Tetragonal Re8CrFeSi6 from first principles

Re8CrFeSi6 was modelled from Mo4CrSi3 (I4/mcm; itself a constructed crystal) by replacing Mo by Re, then replacing 50% of the Cr by Fe in an ordered pattern.

Structure relaxed by r2SCAN in the program VASP. Relaxed separately: PBEsol (VASP) and the machine-learned potential MACE-MPA-0.

Computing times, on virtual CPUs of a shared Intel Xeon server
Method | k-points | One run
r2SCAN (VASP) | 7×7×7 | not given
r2SCAN (GPAW) | 7×7×7 | 21 min on 8 CPUs
PBEsol (VASP) | 7×7×7 | not given
r2SCAN+SOC (VASP) | 7×7×7 | not given
revTPSS (VASP) | 7×7×7 | not given
TASK (VASP) | 7×7×7 | not given
MACE-MPA-0 | n/a | under 1 s on 1 CPU
PBEsol+DMFT (w2dynamics) | 8×8×8 | not given
One run is the wall time to compute the 16-atom cell from scratch, at fixed geometry with those k-points, plus any analysis of its bands, orbitals and charges, which differs between methods. DMFT's k-points and times are for primitive cells, which can have fewer atoms, and one run covers its bands and all the iterations of its loop.

r2SCAN tends to overstate a metal's moments. The density of states is a broadened average over interpolated bands, and can be 20% or more from the value at the Fermi level itself. The spins were started parallel, and another order may lie lower.

Property | Method and value
Formation energy (eV/atom) | r2SCAN gives −0.153, PBEsol gives −0.203, MACE-MPA-0 gives −0.209
Spin moment per atom (μB) | r2SCAN gives 0.17, PBEsol gives 0.14
Volume per atom (Å³) | r2SCAN gives 13.17, PBEsol gives 13.02, MACE-MPA-0 gives 13.06
Bulk modulus (GPa) | MACE-MPA-0 gives 322
Density of states within 0.4 eV of E_F (states/eV per atom) | r2SCAN gives 0.63, PBEsol gives 0.72

It has no band gap in r2SCAN, and the states at the Fermi level are mainly Re d. Dynamical mean-field theory (PBEsol+DMFT in w2dynamics; U = 4.5 eV and J = 0.7 eV on Cr d; U = 6.6 eV and J = 0.82 eV on Fe d) describes the paramagnet at 600 K. Such results depend on U and J. The paramagnet is a bad metal, in which d electrons of Cr scatter too strongly to form quasiparticles, so it has no mass enhancement. It has unscreened d moments of up to 1.4 μB.

At 0 K, MACE-MPA-0 finds no imaginary vibration at the zone centre. Its r2SCAN energy of mixing from Re4CrSi3 and Re4FeSi3 in the I4/mcm structure is −3 meV/atom.

{"space_group": "I-42m (No. 121)", "abc_angstrom": [9.384, 9.384, 4.785], "angles": [90, 90, 90], "sites": [["Si", "4c", 0, 0.5, 0], ["Si", "8i", 0.164, 0.164, 0.2586], ["Fe", "2b", 0, 0, 0.5], ["Cr", "2a", 0, 0, 0], ["Re", "16j", 0.2256, 0.4258, 0.2491]]}